Relaxed structures from a DFT study of C on O's site next to Sr on Hf's site in HfO2 (P21/c); at a 3-fold site of O

They can include metastable forms, forms that only their symmetry keeps from distorting, and reference structures, such as a clean host or a free molecule. Many lattices were held, and may come from another functional. Learned potentials proposed many of the starting structures, and made any amorphous part.

A supercell with the defect (1 C, 31 Hf, 63 O and 1 Sr atoms, charge -1, net moment 1 μB), relaxed in r2SCAN:
96
Lattice="1.7293 0 -10.4475 9.3624 0 5.2101 -5.1136 -10.3633 0.0068" pbc="T T T"
Hf -2.697 -10.266 -8.948
C -1.363 -8.587 -8.758
O 4.297 -0.874 -8.661
O -0.72 -5.919 -8.642
O 1.148 -9.02 -7.922
O 1.046 -3.809 -7.926
O 1.56 -6.48 -7.686
O 1.515 -1.326 -7.678
O -1.513 -9.154 -7.402
O 3.377 -4.256 -7.027
Hf 5.07 -5.378 -6.752
Hf 5.144 -0.214 -6.8
Hf -0.043 -5.365 -6.732
Hf 2.218 -7.995 -6.293
Hf 2.182 -2.791 -6.29
Hf 7.306 -2.804 -6.347
O 3.92 -6.923 -6.034
O -1.231 -6.845 -6.001
O 3.857 -1.591 -6.043
O 0.614 -9.107 -5.354
O 5.726 -3.848 -5.377
O 0.625 -3.918 -5.326
O 5.553 -9.246 -5.208
O 6.235 -1.229 -5.155
O 1.101 -6.436 -5.112
O 1.087 -1.259 -5.101
O 6.071 -6.286 -5.027
O -2.107 -8.756 -4.553
O 2.894 -8.603 -4.381
O 2.955 -3.464 -4.436
O 8.006 -3.413 -4.421
Hf 4.682 -2.362 -4.165
Hf 9.729 -2.397 -4.162
Hf -0.456 -7.559 -4.149
Hf 4.668 -7.563 -4.116
Hf -0.468 -2.386 -4.127
Hf -3.346 -10.164 -3.673
Hf 1.756 -10.142 -3.701
Hf 1.767 -4.971 -3.705
Hf 6.855 -4.93 -3.691
O 3.505 -0.916 -3.451
O -1.684 -6.133 -3.365
O 3.467 -6.059 -3.414
O 8.616 -0.835 -3.436
O 0.186 -9.031 -2.732
O 0.198 -3.86 -2.734
O 5.281 -3.837 -2.727
O 5.274 -9.033 -2.63
O 0.684 -6.523 -2.524
O 5.784 -6.495 -2.489
O 0.678 -1.372 -2.515
O 5.83 -1.351 -2.535
O -2.567 -9.659 -1.849
O 2.467 -9.516 -1.78
O 2.489 -4.342 -1.809
O 7.594 -4.296 -1.786
Hf 4.236 -0.229 -1.556
Hf -0.861 -5.411 -1.504
Hf 4.209 -5.404 -1.527
Hf 9.298 -0.202 -1.491
Hf 1.309 -7.97 -1.077
Hf 6.394 -7.932 -1.083
Hf 1.325 -2.821 -1.108
Hf 6.414 -2.809 -1.075
O 3.081 -6.937 -0.819
O 3.076 -1.782 -0.842
O 8.143 -1.737 -0.812
O -1.833 -6.869 -0.635
O -0.246 -9.102 -0.09
O 4.88 -9.095 -0.11
O 4.859 -3.952 -0.107
O -0.269 -3.921 -0.103
O 5.39 -6.461 0.086
O 0.445 -6.375 0.11
O 0.244 -1.34 0.071
O 5.362 -1.265 0.108
O 2.062 -8.634 0.809
O 2.072 -3.457 0.788
O 7.183 -3.477 0.81
Hf 3.782 -7.556 1.107
Hf 3.771 -2.355 1.067
Hf -1.214 -7.471 1.19
Hf 0.913 -10.138 1.51
Hf 5.985 -4.981 1.535
Hf 0.904 -4.928 1.527
O 2.548 -6.064 1.826
O 7.701 -0.905 1.789
O 4.356 -9.12 2.399
O 4.437 -3.79 2.487
O 4.821 -6.388 2.604
O 4.914 -1.305 2.707
O 1.65 -9.512 3.431
O 6.74 -4.342 3.429
Hf 8.483 -0.213 3.667
Sr 5.575 -7.933 4.195
O 7.291 -1.734 4.391

A supercell with the defect (1 C, 31 Hf, 63 O and 1 Sr atoms, charge -1, net moment 1 μB), relaxed in HSE06:
96
Lattice="1.7293 0 -10.4475 9.3624 0 5.2101 -5.1136 -10.3633 0.0068" pbc="T T T"
Hf -2.702 -10.268 -8.948
C -1.35 -8.615 -8.778
O -0.736 -5.939 -8.613
O 4.284 -0.898 -8.635
O 1.158 -9.021 -7.928
O 1.058 -3.813 -7.936
O 1.546 -6.478 -7.678
O 1.505 -1.324 -7.67
O -1.505 -9.142 -7.425
O 3.389 -4.24 -7.048
Hf 5.065 -5.381 -6.751
Hf 5.139 -0.216 -6.8
Hf -0.049 -5.364 -6.728
Hf 2.219 -7.996 -6.293
Hf 2.188 -2.792 -6.293
Hf 7.309 -2.804 -6.349
O 3.905 -6.905 -6.013
O -1.243 -6.831 -5.983
O 3.851 -1.581 -6.026
O 0.623 -9.105 -5.363
O 5.738 -3.848 -5.385
O 0.636 -3.914 -5.334
O 5.561 -9.249 -5.21
O 1.087 -6.437 -5.102
O 1.078 -1.262 -5.096
O 6.224 -1.23 -5.149
O 6.061 -6.288 -5.022
O -2.097 -8.772 -4.574
O 2.968 -3.484 -4.458
O 2.903 -8.62 -4.399
O 8.019 -3.437 -4.442
Hf 4.678 -2.363 -4.167
Hf 9.723 -2.4 -4.163
Hf -0.462 -7.56 -4.148
Hf 4.662 -7.562 -4.117
Hf -0.472 -2.383 -4.127
Hf -3.34 -10.163 -3.675
Hf 1.761 -10.142 -3.701
Hf 1.77 -4.97 -3.706
Hf 6.857 -4.932 -3.692
O 3.455 -6.076 -3.395
O 3.49 -0.943 -3.433
O 8.607 -0.854 -3.419
O -1.695 -6.149 -3.347
O 0.199 -9.034 -2.742
O 0.211 -3.858 -2.743
O 5.293 -3.839 -2.736
O 5.285 -9.035 -2.633
O 0.673 -6.521 -2.515
O 5.774 -6.494 -2.484
O 0.668 -1.367 -2.506
O 5.821 -1.35 -2.53
O -2.544 -9.63 -1.88
O 2.481 -9.498 -1.8
O 2.503 -4.32 -1.829
O 7.605 -4.275 -1.803
Hf 4.232 -0.231 -1.56
Hf -0.865 -5.411 -1.505
Hf 4.205 -5.403 -1.529
Hf 9.295 -0.202 -1.491
Hf 1.315 -7.97 -1.076
Hf 6.394 -7.929 -1.08
Hf 1.327 -2.82 -1.108
Hf 6.419 -2.809 -1.074
O 3.072 -6.917 -0.798
O 3.059 -1.756 -0.82
O 8.13 -1.715 -0.792
O -1.854 -6.83 -0.608
O -0.236 -9.099 -0.101
O 4.889 -9.093 -0.117
O 4.872 -3.951 -0.117
O -0.256 -3.921 -0.112
O 5.383 -6.467 0.091
O 0.438 -6.383 0.118
O 0.234 -1.344 0.08
O 5.35 -1.267 0.116
O 2.076 -8.654 0.789
O 2.087 -3.479 0.767
O 7.196 -3.494 0.79
Hf 3.779 -7.557 1.109
Hf 3.764 -2.353 1.069
Hf -1.219 -7.463 1.194
Hf 0.915 -10.136 1.509
Hf 5.988 -4.98 1.535
Hf 0.912 -4.93 1.525
O 2.535 -6.086 1.848
O 7.688 -0.921 1.809
O 4.366 -9.124 2.393
O 4.45 -3.788 2.479
O 4.813 -6.382 2.607
O 4.904 -1.3 2.716
O 1.662 -9.492 3.412
O 6.754 -4.32 3.406
Hf 8.476 -0.212 3.666
Sr 5.581 -7.934 4.195
O 7.279 -1.717 4.41

A supercell with the defect (1 C, 31 Hf, 63 O and 1 Sr atoms, charge -1, net moment 1 μB), relaxed in PBEsol:
96
Lattice="1.7293 0 -10.4475 9.3624 0 5.2101 -5.1136 -10.3633 0.0068" pbc="T T T"
Hf -2.705 -10.26 -8.949
C -1.357 -8.588 -8.748
O 4.294 -0.869 -8.658
O -0.725 -5.925 -8.641
O 1.143 -9.021 -7.919
O 1.045 -3.81 -7.925
O 1.561 -6.481 -7.687
O 1.515 -1.329 -7.68
O -1.503 -9.145 -7.413
O 3.378 -4.257 -7.029
Hf 5.071 -5.383 -6.753
Hf 5.148 -0.221 -6.798
Hf -0.041 -5.371 -6.731
Hf 2.217 -8 -6.292
Hf 2.18 -2.797 -6.29
Hf 7.306 -2.81 -6.347
O 3.918 -6.922 -6.031
O -1.233 -6.846 -6.002
O 3.857 -1.595 -6.042
O 5.729 -3.852 -5.372
O 0.615 -9.109 -5.35
O 0.626 -3.919 -5.324
O 5.552 -9.244 -5.211
O 6.237 -1.229 -5.156
O 1.099 -6.436 -5.114
O 1.087 -1.258 -5.104
O 6.072 -6.288 -5.031
O -2.104 -8.756 -4.557
O 2.899 -8.604 -4.382
O 2.958 -3.464 -4.436
O 8.01 -3.415 -4.422
Hf 4.685 -2.358 -4.164
Hf 9.732 -2.39 -4.162
Hf -0.454 -7.554 -4.149
Hf 4.675 -7.56 -4.114
Hf -0.467 -2.382 -4.127
Hf -3.348 -10.158 -3.675
Hf 1.754 -10.137 -3.701
Hf 1.766 -4.967 -3.706
Hf 6.852 -4.925 -3.692
O 3.502 -0.914 -3.452
O -1.684 -6.131 -3.365
O 3.466 -6.06 -3.412
O 8.615 -0.833 -3.434
O 0.187 -9.029 -2.729
O 0.2 -3.859 -2.733
O 5.281 -3.835 -2.724
O 5.272 -9.033 -2.627
O 0.685 -6.524 -2.527
O 5.784 -6.493 -2.491
O 0.679 -1.372 -2.518
O 5.829 -1.352 -2.536
O -2.568 -9.655 -1.853
O 2.469 -9.517 -1.78
O 2.491 -4.343 -1.81
O 7.596 -4.297 -1.787
Hf 4.236 -0.233 -1.556
Hf -0.856 -5.417 -1.504
Hf 4.21 -5.409 -1.526
Hf 9.3 -0.208 -1.49
Hf 1.305 -7.975 -1.078
Hf 6.39 -7.933 -1.083
Hf 1.322 -2.826 -1.109
Hf 6.41 -2.814 -1.075
O 3.08 -6.94 -0.818
O 3.073 -1.78 -0.84
O 8.14 -1.738 -0.812
O -1.836 -6.873 -0.635
O -0.246 -9.103 -0.088
O 4.88 -9.096 -0.108
O 4.859 -3.953 -0.104
O -0.268 -3.92 -0.103
O 5.389 -6.461 0.085
O 0.448 -6.371 0.104
O 0.244 -1.336 0.066
O 5.36 -1.264 0.107
O 2.062 -8.632 0.809
O 2.073 -3.455 0.788
O 7.184 -3.476 0.809
Hf 3.783 -7.553 1.108
Hf 3.771 -2.349 1.069
Hf -1.213 -7.47 1.191
Hf 0.909 -10.134 1.509
Hf 5.983 -4.977 1.536
Hf 0.901 -4.924 1.526
O 2.546 -6.065 1.827
O 7.699 -0.904 1.789
O 4.355 -9.119 2.401
O 4.438 -3.791 2.489
O 4.822 -6.393 2.605
O 4.915 -1.307 2.706
O 1.65 -9.513 3.428
O 6.744 -4.343 3.428
Hf 8.486 -0.217 3.665
Sr 5.573 -7.938 4.198
O 7.289 -1.733 4.392

A supercell with the defect (1 C, 31 Hf, 63 O and 1 Sr atoms, charge -1, net moment 1 μB), relaxed in RPBE:
96
Lattice="1.7293 0 -10.4475 9.3624 0 5.2101 -5.1136 -10.3633 0.0068" pbc="T T T"
Hf -2.688 -10.255 -8.957
C -1.378 -8.552 -8.737
O -0.698 -5.889 -8.695
O 4.325 -0.828 -8.709
O 1.135 -9.018 -7.917
O 1.028 -3.799 -7.914
O 1.576 -6.485 -7.699
O 1.535 -1.323 -7.69
O -1.514 -9.152 -7.395
O 3.354 -4.289 -6.986
Hf 5.077 -5.38 -6.752
Hf 5.154 -0.214 -6.807
Hf -0.038 -5.369 -6.74
Hf 2.218 -7.994 -6.291
Hf 2.177 -2.788 -6.287
Hf 7.304 -2.806 -6.342
O 3.946 -6.958 -6.069
O 3.867 -1.604 -6.074
O -1.216 -6.865 -6.025
O 5.709 -3.852 -5.364
O 0.598 -9.111 -5.345
O 0.61 -3.926 -5.318
O 5.542 -9.24 -5.208
O 6.251 -1.224 -5.167
O 1.117 -6.432 -5.127
O 1.101 -1.251 -5.109
O 6.09 -6.289 -5.035
O -2.125 -8.728 -4.519
O 2.929 -3.42 -4.395
O 7.979 -3.367 -4.379
O 2.873 -8.566 -4.344
Hf 4.684 -2.355 -4.161
Hf 9.734 -2.389 -4.162
Hf -0.45 -7.555 -4.15
Hf 4.678 -7.564 -4.113
Hf -0.465 -2.39 -4.129
Hf -3.352 -10.162 -3.664
Hf 1.751 -10.14 -3.7
Hf 1.764 -4.972 -3.705
Hf 6.851 -4.927 -3.69
O 3.492 -6.02 -3.45
O 3.532 -0.863 -3.485
O 8.639 -0.794 -3.47
O -1.666 -6.102 -3.392
O 0.168 -9.025 -2.719
O 0.179 -3.861 -2.725
O 5.262 -3.83 -2.715
O 5.262 -9.029 -2.62
O 0.702 -6.528 -2.537
O 5.797 -6.493 -2.494
O 0.692 -1.382 -2.529
O 5.845 -1.356 -2.544
O -2.613 -9.712 -1.791
O 2.459 -4.385 -1.771
O 7.571 -4.336 -1.755
O 2.439 -9.555 -1.741
Hf 4.235 -0.227 -1.551
Hf -0.858 -5.416 -1.5
Hf 4.209 -5.405 -1.526
Hf 9.299 -0.204 -1.491
Hf 1.302 -7.97 -1.078
Hf 6.39 -7.932 -1.08
Hf 1.322 -2.824 -1.109
Hf 6.408 -2.811 -1.076
O 3.102 -6.979 -0.856
O 3.11 -1.835 -0.885
O 8.17 -1.781 -0.853
O -1.793 -6.945 -0.691
O -0.259 -9.113 -0.078
O 4.867 -9.1 -0.098
O 4.844 -3.958 -0.094
O -0.286 -3.921 -0.092
O 5.398 -6.454 0.085
O 0.458 -6.36 0.097
O 0.26 -1.327 0.054
O 5.377 -1.262 0.097
O 2.035 -8.593 0.848
O 2.044 -3.413 0.827
O 7.157 -3.443 0.849
Hf 3.784 -7.556 1.109
Hf 3.776 -2.358 1.063
Hf -1.215 -7.484 1.179
Hf 0.911 -10.14 1.509
Hf 5.981 -4.984 1.541
Hf 0.896 -4.923 1.531
O 7.728 -0.868 1.749
O 2.576 -6.019 1.788
O 4.345 -9.109 2.416
O 4.42 -3.791 2.499
O 4.838 -6.408 2.609
O 4.929 -1.314 2.696
O 1.623 -9.554 3.468
O 6.709 -4.392 3.481
Hf 8.49 -0.212 3.664
Sr 5.575 -7.938 4.206
O 7.316 -1.772 4.353
